Relaxed crystal structures

RhBe (Pm-3m), relaxed in PBE:
{"group": "Pm-3m", "cell": {"a": 2.78}, "sites": [["Be", "1a", 0, 0, 0], ["Rh", "1b", 0.5, 0.5, 0.5]]}
